Relaxed crystal structures

InV2O6 (C2/m), relaxed in r2SCAN:
{"group": "C2/m", "cell": {"a": 9.447, "b": 3.557, "c": 6.754, "beta": 114.97}, "sites": [["In", "2a", 0, 0, 0], ["V", "4i", 0.1806, 0, 0.6306], ["O", "4i", 0.025, 0, 0.6984], ["O", "4i", 0.2961, 0, 0.424], ["O", "4i", 0.3469, 0, 0.8865]]}

MnPdO4 (P21/c), relaxed in r2SCAN:
{"group": "P2_1/c", "cell": {"a": 5.431, "b": 4.363, "c": 5.414, "beta": 113.46}, "sites": [["Mn", "2a", 0, 0, 0], ["Pd", "2d", 0.5, 0, 0.5], ["O", "4e", 0.1549, 0.2294, 0.321], ["O", "4e", 0.319, 0.7197, 0.6567]]}

Ag2CuCoO4 (P2/m), relaxed in r2SCAN:
{"group": "P2/m", "cell": {"a": 5.058, "b": 2.904, "c": 6.367, "beta": 105.54}, "sites": [["Ag", "1a", 0, 0, 0], ["Ag", "1e", 0.5, 0.5, 0], ["Cu", "1f", 0, 0.5, 0.5], ["Co", "1g", 0.5, 0, 0.5], ["O", "2m", 0.1256, 0, 0.34], ["O", "2n", 0.3995, 0.5, 0.6585]]}

Ag2CuCoO4 (P2/m), no spin, relaxed in r2SCAN:
{"group": "P2/m", "cell": {"a": 5.197, "b": 2.859, "c": 6.347, "beta": 105.6}, "sites": [["Ag", "1a", 0, 0, 0], ["Ag", "1e", 0.5, 0.5, 0], ["Cu", "1f", 0, 0.5, 0.5], ["Co", "1g", 0.5, 0, 0.5], ["O", "2m", 0.1306, 0, 0.3518], ["O", "2n", 0.4255, 0.5, 0.6681]]}

MnPdO4 (Cmmm), relaxed in r2SCAN:
{"group": "Cmmm", "cell": {"a": 6.311, "b": 6.282, "c": 2.99}, "sites": [["Mn", "2a", 0, 0, 0], ["Pd", "2c", 0.5, 0, 0.5], ["O", "4g", 0.2972, 0, 0], ["O", "4j", 0, 0.1851, 0.5]]}

MnPdO4 (P2/m), relaxed in r2SCAN:
{"group": "P2/m", "cell": {"a": 4.533, "b": 2.977, "c": 4.361, "beta": 89.94}, "sites": [["Mn", "1a", 0, 0, 0], ["Pd", "1h", 0.5, 0.5, 0.5], ["O", "2m", 0.3284, 0, 0.2633], ["O", "2n", 0.8406, 0.5, 0.2125]]}
